Relaxed crystal structures

Ga4Al2O9 (C2/m), relaxed in r2SCAN:
{"group": "C2/m", "cell": {"a": 12.087, "b": 8.954, "c": 5.751, "beta": 104.14}, "sites": [["Ga", "4i", 0.0899, 0, 0.7978], ["Ga", "8j", 0.0918, 0.3304, 0.7949], ["Ga", "4i", 0.3414, 0, 0.6882], ["Al", "8j", 0.3399, 0.3347, 0.6808], ["O", "4i", 0.1645, 0, 0.1172], ["O", "8j", 0.1647, 0.3269, 0.1132], ["O", "4i", 0.4953, 0, 0.2558], ["O", "8j", 0.5016, 0.3339, 0.2594], ["O", "4i", 0.8281, 0, 0.441], ["O", "8j", 0.8242, 0.3286, 0.4366]]}
